Relaxed crystal structures

La2CoIrO6 (P21/c), relaxed in r2SCAN+U:
{"group": "P2_1/c", "cell": {"a": 5.503, "b": 5.815, "c": 9.533, "beta": 124.41}, "sites": [["La", "4e", 0.2311, 0.0553, 0.7475], ["Co", "2a", 0, 0, 0], ["Ir", "2d", 0.5, 0, 0.5], ["O", "4e", 0.1557, 0.2025, 0.4515], ["O", "4e", 0.2676, 0.7074, 0.4577], ["O", "4e", 0.3365, 0.0233, 0.253]]}

CoTiO3 (R3c), relaxed in r2SCAN+U:
{"group": "R3c", "cell": {"a": 5.094, "c": 13.756}, "sites": [["Co", "6a", 0, 0, 0.288], ["Ti", "6a", 0, 0, 0.0033], ["O", "18b", 0.0436, 0.3449, 0.0654]]}

BiCoO3 (Cc), relaxed in r2SCAN+U:
{"group": "Cc", "cell": {"a": 9.756, "b": 5.473, "c": 5.534, "beta": 124.07}, "sites": [["Bi", "4a", 0, 0.2457, 0], ["Co", "4a", 0.223, 0.2523, 0.6649], ["O", "4a", 0.1711, 0.4898, 0.8762], ["O", "4a", 0.2314, 0.0391, 0.3465], ["O", "4a", 0.4631, 0.3199, 0.8645]]}

Sr2CoGaO5 (Cc), relaxed in r2SCAN+U:
{"group": "Cc", "cell": {"a": 16.5, "b": 5.686, "c": 5.451, "beta": 109.18}, "sites": [["Sr", "4a", 0.111, 0.7689, 0.611], ["Sr", "4a", 0.8902, 0.7303, 0.3908], ["Co", "4a", 0.0012, 0.7503, 0.0069], ["Ga", "4a", 0.2505, 0.6787, 0.2175], ["O", "4a", 0.993, 0.0189, 0.2604], ["O", "4a", 0.0084, 0.5138, 0.2469], ["O", "4a", 0.1439, 0.8045, 0.1681], ["O", "4a", 0.8568, 0.6962, 0.8812], ["O", "4a", 0.2503, 0.6121, 0.879]]}

CoSbO4 (I41md), relaxed in r2SCAN+U:
{"group": "I4_1md", "cell": {"a": 6.475, "c": 6.183}, "sites": [["Co", "4a", 0, 0, 0], ["Sb", "4a", 0, 0, 0.4867], ["O", "8b", 0, 0.2011, 0.247], ["O", "8b", 0, 0.1927, 0.7372]]}

CoSbO4 (I41md), relaxed in HSE06:
{"group": "I4_1md", "cell": {"a": 6.38, "c": 5.95}, "sites": [["Co", "4a", 0, 0, 0], ["Sb", "4a", 0, 0, 0.4928], ["O", "8b", 0, 0.1968, 0.2426], ["O", "8b", 0, 0.1901, 0.7539]]}

KCoO2 (Pna21), relaxed in r2SCAN+U:
{"group": "Pna2_1", "cell": {"a": 5.438, "b": 8.248, "c": 5.437}, "sites": [["Co", "4a", 0.0378, 0.1249, 0], ["K", "4a", 0.0269, 0.623, 0.9756], ["O", "4a", -0.0117, 0.0643, 0.3337], ["O", "4a", 0.372, 0.1869, 0.9615]]}

CsCoO2 (Fdd2), relaxed in r2SCAN+U:
{"group": "Fdd2", "cell": {"a": 8.588, "b": 8.471, "c": 7.885}, "sites": [["Co", "8a", 0, 0, 0], ["Cs", "8a", 0, 0, 0.4996], ["O", "16b", 0.1619, 0.092, 0.1081]]}

CoSbO4 (P21/c), relaxed in r2SCAN+U:
{"group": "P2_1/c", "cell": {"a": 5.497, "b": 4.593, "c": 5.557, "beta": 112.14}, "sites": [["Co", "2a", 0, 0, 0], ["Sb", "2d", 0.5, 0, 0.5], ["O", "4e", 0.1567, 0.1983, 0.3545], ["O", "4e", 0.3485, 0.6998, 0.6587]]}

CoSbO4 (P2/c), relaxed in r2SCAN+U:
{"group": "P2/c", "cell": {"a": 5.455, "b": 5.501, "c": 5.617, "beta": 119.91}, "sites": [["Co", "2f", 0.5, 0.6027, 0.25], ["Sb", "2e", 0, 0.1307, 0.25], ["O", "4g", 0.2065, 0.124, 0.6635], ["O", "4g", 0.2974, 0.3713, 0.3413]]}

CoSbO4 (P2/c), relaxed in r2SCAN+U:
{"group": "P2/c", "cell": {"a": 4.448, "b": 5.448, "c": 4.957, "beta": 89.4}, "sites": [["Co", "2f", 0.5, 0.6411, 0.25], ["Sb", "2e", 0, 0.1707, 0.25], ["O", "4g", 0.237, 0.114, 0.9165], ["O", "4g", 0.273, 0.399, 0.4269]]}
